Relaxed structures: InAs0.625P0.375/InAs0.125P0.875 on InAs0.25P0.75(001)

Each layer is strained to the substrate's lattice, and an alloy is one quasirandom cell.

Bulk InAs0.625P0.375, strained in its (001) plane (InAs0.625P0.375), relaxed in r2SCAN+rVV10:
{"group": "Pm", "cell": {"a": 8.393, "b": 8.393, "c": 12.187, "beta": 90.0}, "sites": [["As", "1a", 0.2513, 0, 0.9355], ["As", "1a", 0.2525, 0, 0.4395], ["As", "1a", 0.7476, 0, 0.4393], ["As", "1b", 0.2523, 0.5, 0.4397], ["As", "2c", 0.5019, 0.2519, 0.1855], ["As", "2c", 0.998, 0.2519, 0.1854], ["As", "2c", 0.9983, 0.2519, 0.6898], ["In", "1a", 0.5004, 0, 0.5707], ["In", "1a", 0.5056, 0, 0.0602], ["In", "1a", 0.9941, 0, 0.0586], ["In", "1a", 0.9999, 0, 0.5644], ["In", "1b", 0.5002, 0.5, 0.0562], ["In", "1b", 0.5056, 0.5, 0.5668], ["In", "1b", 0.9944, 0.5, 0.5604], ["In", "1b", 0.9998, 0.5, 0.0547], ["In", "2c", 0.2506, 0.2502, 0.3115], ["In", "2c", 0.2552, 0.2556, 0.8115], ["In", "2c", 0.7449, 0.2502, 0.8154], ["In", "2c", 0.7492, 0.2557, 0.3155], ["P", "1a", 0.7484, 0, 0.9352], ["P", "1b", 0.2514, 0.5, 0.9356], ["P", "1b", 0.7476, 0.5, 0.4396], ["P", "1b", 0.7485, 0.5, 0.9354], ["P", "2c", 0.502, 0.2518, 0.6894]]}

Bulk InAs0.125P0.875, strained in its (001) plane (InAs0.125P0.875), relaxed in r2SCAN+rVV10:
{"group": "C2", "cell": {"a": 11.87, "b": 11.87, "c": 11.762, "beta": 90.0}, "sites": [["As", "4c", 0.1258, 0.1248, 0.126], ["In", "2a", 0, 0.255, 0], ["In", "2a", 0, 0.7497, 0], ["In", "2b", 0, 0.25, 0.5], ["In", "2b", 0, 0.7493, 0.5], ["In", "4c", 0.0002, 0.5005, 0.749], ["In", "4c", 0.0025, 0.9975, 0.7468], ["In", "4c", 0.2473, 0.7521, 0.7459], ["In", "4c", 0.2474, 0.4977, 0.0031], ["In", "4c", 0.2497, 0.5004, 0.5008], ["In", "4c", 0.2499, 0.7498, 0.2501], ["P", "4c", 0.1241, 0.6251, 0.126], ["P", "4c", 0.1241, 0.6249, 0.624], ["P", "4c", 0.1248, 0.3759, 0.3761], ["P", "4c", 0.1249, 0.8741, 0.8742], ["P", "4c", 0.1251, 0.8741, 0.376], ["P", "4c", 0.1252, 0.376, 0.8737], ["P", "4c", 0.1259, 0.1251, 0.6239]]}

A superlattice of the two layers (21 As, 48 In and 27 P atoms), relaxed in r2SCAN:
96
Lattice="8.3934 0 0 0 8.3934 0 0 0 35.9232" pbc="T T T"
In 4.207 4.235 0.738
In 8.382 4.214 0.723
In 4.197 8.352 0.736
In 8.392 8.375 0.721
As 2.096 4.214 2.269
As 6.296 4.214 2.29
As 2.096 8.374 2.289
As 6.296 8.374 2.292
In 2.098 2.108 3.808
In 6.294 2.103 3.816
In 2.129 6.283 3.861
In 6.263 6.288 3.869
As 0.002 2.122 5.37
As 4.194 2.118 5.367
As 0.001 6.274 5.382
P 4.194 6.273 5.356
In 4.195 8.343 6.828
In 0.001 0.003 6.887
In 4.196 4.245 6.909
In 0 4.196 6.968
P 2.116 4.213 8.4
P 6.277 4.213 8.4
As 2.117 8.38 8.404
As 6.276 8.379 8.404
In 2.146 2.142 9.881
In 6.248 2.143 9.882
In 2.101 6.253 9.926
In 6.293 6.252 9.928
As 0.002 2.11 11.388
P 4.195 2.113 11.385
P 0.002 6.28 11.38
P 4.196 6.281 11.383
In 4.197 0 12.823
In 4.192 4.197 12.849
In 0.005 4.246 12.903
In 0 8.341 12.877
As 2.118 4.215 14.434
As 6.276 4.214 14.413
As 2.118 8.375 14.412
As 6.276 8.375 14.41
In 6.294 2.103 15.936
In 2.1 2.093 15.951
In 2.164 6.3 16.006
In 6.232 6.289 15.99
As 4.205 2.106 17.502
As 8.386 2.108 17.496
P 4.206 6.288 17.527
As 8.387 6.287 17.47
In 4.2 4.231 19.041
In 4.242 8.361 19.006
In 8.349 8.38 19.015
In 8.391 4.213 19.051
P 2.098 4.215 20.503
P 6.296 4.213 20.507
As 2.098 8.378 20.504
P 6.296 8.377 20.513
In 6.33 2.101 21.94
In 2.062 2.141 21.975
In 2.096 6.255 22.028
In 6.298 6.292 21.993
As 4.205 2.103 23.459
P 8.384 2.105 23.452
P 4.205 6.288 23.463
P 8.385 6.289 23.465
In 0 0.001 24.911
In 8.388 4.195 24.921
In 4.201 4.236 24.96
In 4.196 8.353 24.951
P 2.089 4.202 26.389
P 6.304 4.201 26.387
P 2.089 8.388 26.388
P 6.304 8.388 26.387
In 2.099 2.098 27.839
In 6.295 2.104 27.83
In 2.093 6.295 27.849
In 6.301 6.289 27.838
P 4.203 2.107 29.29
P 8.388 2.108 29.29
P 4.203 6.286 29.294
P 8.387 6.286 29.29
In 4.238 0.003 30.73
In 8.354 8.388 30.717
In 4.199 4.194 30.767
In 8.392 4.203 30.754
P 2.09 4.203 32.218
P 6.303 4.202 32.219
As 2.092 8.387 32.22
P 6.304 8.387 32.22
In 2.042 2.14 33.702
In 6.348 2.099 33.662
In 2.097 6.254 33.729
In 6.297 6.294 33.688
As 4.206 2.101 35.164
P 8.38 2.103 35.2
P 4.208 6.29 35.164
P 8.383 6.29 35.167
